Relaxed surfaces of BaMg3Sb3 (P63/mmc)

Miller indices refer to the conventional cell with roughly a = 4.7 Å, c = 23.5 Å. A slab's termination, or an adsorbate's site, needn't be the most stable one. Unless it was free, the lattice is the bulk crystal's, which may come from another functional.

A (0001) slab (2 Ba, 6 Mg and 6 Sb atoms), relaxed in r2SCAN with the first 7 atoms held:
14
Lattice="4.7966 0 0 -2.3983 4.154 0 0 0 36.3779" pbc="T T F"
Sb 0 2.769 13.141
Mg 2.398 1.385 13.978
Sb 2.398 1.385 16.785
Mg 0 2.769 16.785
Mg 2.398 1.385 19.593
Sb 0 2.769 20.43
Ba 0 0 22.632
Mg 0 2.769 8.09
Sb 2.398 1.385 8.616
Ba 0 0 10.946
Sb 2.398 1.385 24.868
Mg 0 2.769 25.767
Mg 2.398 1.385 27.885
Sb 0 2.769 28.617

A (0001) slab (4 Ba, 12 Mg and 12 Sb atoms), relaxed in r2SCAN with the first 16 atoms held:
28
Lattice="4.7966 0 0 0 8.308 0 0 0 39.1851" pbc="T T F"
Ba 0 0 13.746
Ba 2.398 4.154 13.746
Sb 2.398 1.385 15.948
Sb 0 5.539 15.948
Mg 0 2.769 16.785
Mg 2.398 6.923 16.785
Mg 2.398 1.385 19.593
Sb 0 2.769 19.593
Mg 0 5.539 19.593
Sb 2.398 6.923 19.593
Mg 0 2.769 22.4
Mg 2.398 6.923 22.4
Sb 2.398 1.385 23.237
Sb 0 5.539 23.237
Ba 0 0 25.439
Ba 2.398 4.154 25.439
Sb 0 3.753 8.398
Mg 2.398 5.124 8.854
Mg 2.398 1.346 10.686
Mg 0 5.592 10.721
Sb 0 2.753 11.221
Sb 2.398 6.912 11.184
Sb 0 2.758 28.001
Sb 2.398 6.907 27.964
Mg 2.398 1.438 28.464
Mg 0 5.5 28.499
Mg 0 0.97 30.331
Sb 2.398 7.907 30.787

A (10-12) slab (12 Ba, 36 Mg and 36 Sb atoms), relaxed in r2SCAN with the first 32 atoms held:
84
Lattice="9.5932 0 0 0 24.817 0 0 0 27.5429" pbc="T T F"
Sb 2.398 6.625 11.814
Sb 7.195 6.625 11.814
Sb 0 11.239 11.984
Sb 4.797 11.239 11.984
Mg 2.398 24.436 12.264
Mg 7.195 24.436 12.264
Sb 2.398 2.264 13.204
Sb 7.195 2.264 13.204
Mg 0 14.673 13.204
Mg 4.797 14.673 13.204
Sb 0 23.183 13.289
Sb 4.797 23.183 13.289
Mg 2.398 11.564 13.569
Mg 7.195 11.564 13.569
Ba 0 8.237 13.856
Ba 4.797 8.237 13.856
Ba 2.398 20.645 13.856
Ba 7.195 20.645 13.856
Mg 2.398 4.909 14.144
Mg 7.195 4.909 14.144
Sb 0 18.107 14.424
Sb 4.797 18.107 14.424
Mg 0 1.801 14.509
Mg 4.797 1.801 14.509
Sb 2.398 14.209 14.509
Sb 7.195 14.209 14.509
Mg 2.398 16.854 15.448
Mg 7.195 16.854 15.448
Sb 0 5.235 15.729
Sb 4.797 5.235 15.729
Sb 2.398 9.848 15.898
Sb 7.195 9.848 15.898
Sb 1.731 13.915 8.604
Sb 6.527 13.94 8.595
Mg 4.859 0.905 8.682
Sb 4.825 3.634 8.79
Mg 0.07 0.816 8.896
Sb 0.016 3.632 9.247
Sb 2.483 24.459 9.325
Sb 7.25 24.466 9.321
Mg 2.842 16.684 9.645
Mg 7.639 16.679 9.646
Mg 4.109 13.184 9.981
Mg 8.892 13.191 9.979
Ba 0.129 21.903 9.99
Ba 4.925 21.931 9.982
Ba 2.308 9.894 10.064
Ba 7.156 9.877 10.08
Mg 2.624 2.538 10.234
Mg 7.032 2.543 10.238
Sb 0.006 6.337 10.187
Sb 2.6 19.42 10.354
Sb 7.39 19.417 10.353
Sb 0.468 15.609 10.645
Sb 5.257 15.614 10.645
Mg 4.802 5.271 10.901
Mg 0.219 18.379 11.599
Mg 5.016 18.38 11.599
Mg 0.006 3.443 12.03
Mg 0.025 23.003 16.108
Mg 4.798 22.996 16.112
Mg 0.008 11.264 16.563
Mg 4.792 11.254 16.578
Sb 4.822 0.935 17.177
Sb 9.592 0.928 17.194
Sb 2.412 21.791 17.208
Sb 7.208 21.821 17.212
Mg 2.415 13.892 17.402
Mg 7.207 13.89 17.395
Ba 7.194 6.843 17.534
Ba 2.4 6.942 17.648
Mg 2.41 24.511 17.706
Mg 7.207 24.527 17.719
Ba 0.012 19.354 17.752
Ba 4.813 19.353 17.754
Mg 0.726 3.463 17.87
Mg 4.074 3.463 17.873
Sb 2.414 16.886 18.34
Sb 7.211 16.885 18.339
Sb 0.014 12.84 18.768
Sb 4.813 12.844 18.774
Mg 0.017 15.565 18.793
Mg 4.813 15.567 18.799
Sb 2.401 4.426 19.819

A (11-22) slab (10 Ba, 30 Mg and 30 Sb atoms), relaxed in r2SCAN with the first 28 atoms held:
70
Lattice="8.308 0 0 0 23.8719 0 0 0 27.1045" pbc="T T F"
Sb 2.769 4.763 11.424
Mg 5.539 4.763 11.424
Sb 1.385 16.699 11.424
Mg 6.923 16.699 11.424
Mg 2.769 7.513 11.988
Mg 1.385 19.449 11.988
Sb 5.539 8.333 12.156
Sb 6.923 20.269 12.156
Ba 0 10.49 12.599
Ba 4.154 22.426 12.599
Sb 1.385 0.711 13.041
Sb 2.769 12.647 13.041
Mg 6.923 1.531 13.209
Mg 5.539 13.467 13.209
Mg 1.385 4.281 13.773
Sb 6.923 4.281 13.773
Mg 2.769 16.217 13.773
Sb 5.539 16.217 13.773
Mg 6.923 7.031 14.338
Mg 5.539 18.967 14.338
Sb 1.385 7.851 14.506
Sb 2.769 19.787 14.506
Ba 4.154 10.008 14.948
Ba 0 21.944 14.948
Sb 5.539 0.229 15.391
Sb 6.923 12.165 15.391
Mg 2.769 1.05 15.559
Mg 1.385 12.985 15.559
Ba 0.28 11.545 8.062
Ba 3.874 23.481 8.062
Sb 1.33 1.698 8.355
Sb 2.824 13.634 8.355
Sb 6.746 5.245 8.847
Sb 5.716 17.181 8.847
Mg 7.119 2.557 9.154
Mg 1.127 4.465 9.219
Mg 5.343 14.493 9.154
Mg 3.027 16.401 9.219
Sb 1.45 8.922 9.815
Sb 2.704 20.858 9.815
Mg 7.476 7.427 10.316
Ba 4.144 10.98 10.328
Mg 4.986 19.363 10.316
Ba 0.01 22.916 10.328
Sb 5.449 1.051 10.71
Sb 7.013 12.986 10.71
Mg 2.707 2.007 10.882
Mg 1.447 13.943 10.882
Mg 3.422 6.444 15.777
Mg 0.732 18.38 15.777
Mg 5.547 3.057 16.004
Mg 6.915 14.993 16.004
Sb 2.752 3.806 16.223
Sb 1.402 15.742 16.223
Mg 7.41 5.369 16.671
Mg 5.052 17.305 16.671
Sb 5.668 7.528 16.89
Sb 6.794 19.464 16.89
Ba 0.069 9.395 17.269
Ba 4.085 21.331 17.269
Mg 7.42 0.821 17.353
Mg 5.042 12.757 17.353
Sb 2.626 11.534 17.792
Sb 1.528 23.47 17.792
Mg 1.562 2.17 18.529
Sb 1.305 4.918 18.506
Mg 2.592 14.106 18.529
Sb 2.849 16.854 18.506
Sb 7.068 3.342 18.607
Sb 5.394 15.278 18.607

A (11-23) slab (10 Ba, 30 Mg and 30 Sb atoms), relaxed in r2SCAN with the first 27 atoms held:
70
Lattice="8.308 0 0 4.154 24.4669 0 0 0 28.2586" pbc="T T F"
Mg 9.693 18.741 12.089
Sb 6.923 19.541 12.336
Mg 1.385 3.472 12.41
Sb 6.923 3.472 12.41
Sb 2.769 11.87 12.485
Mg 5.539 12.67 12.731
Ba 4.154 21.646 12.983
Mg 6.923 6.155 13.236
Sb 1.385 6.955 13.482
Mg 2.769 15.353 13.556
Sb 5.539 15.353 13.556
Sb 9.693 23.75 13.631
Mg 2.769 0.084 13.877
Ba 4.154 9.06 14.129
Mg 5.539 18.036 14.382
Sb 11.077 18.836 14.628
Sb 2.769 2.767 14.702
Mg 5.539 2.767 14.702
Sb 6.923 11.164 14.777
Mg 9.693 11.964 15.023
Ba 8.308 20.941 15.275
Mg 2.769 5.45 15.528
Sb 5.539 6.25 15.774
Mg 6.923 14.648 15.848
Sb 9.693 14.648 15.848
Sb 5.539 23.045 15.923
Mg 11.077 23.845 16.169
Ba 12.201 23.377 8.513
Sb 2.85 15.171 8.765
Sb 5.402 16.748 8.84
Mg 10.94 17.896 9.021
Sb 5.458 0.758 9.066
Ba 4.217 10.381 9.742
Sb 2.55 4.207 9.883
Sb 10.961 20.433 9.918
Mg 2.941 1.538 9.953
Sb 6.791 12.387 10.115
Mg 5.245 3.471 10.222
Mg 5.079 19.139 10.322
Mg 5.048 14.513 10.557
Ba 8.311 22.495 10.809
Sb 9.705 16.071 11.142
Sb 5.562 7.758 11.218
Mg 9.057 13.361 11.296
Sb 5.436 24.289 11.329
Mg 6.899 16.775 11.477
Mg 6.845 0.819 11.632
Mg 3.306 6.227 11.55
Ba 8.213 9.68 11.917
Mg 9.264 17.393 16.227
Ba 8.419 8.419 16.313
Mg 1.409 1.335 16.797
Mg 7.58 4.76 16.925
Mg 5.309 11.675 16.864
Sb 6.717 18.199 16.898
Sb 6.928 2.078 17.095
Sb 2.757 10.573 17.212
Ba 4.019 20.005 17.551
Mg 3.239 3.604 17.738
Mg 4.914 16.166 17.779
Mg 7.409 23.437 17.941
Sb 1.523 5.769 18.136
Mg 3.195 13.379 18.062
Sb 9.828 22.183 18.233
Sb 6.02 13.756 18.419
Sb 10.435 16.002 18.361
Ba 4.116 7.706 18.538
Mg 5.721 0.201 19.215
Sb 2.906 1.365 19.423
Sb 5.46 2.928 19.48
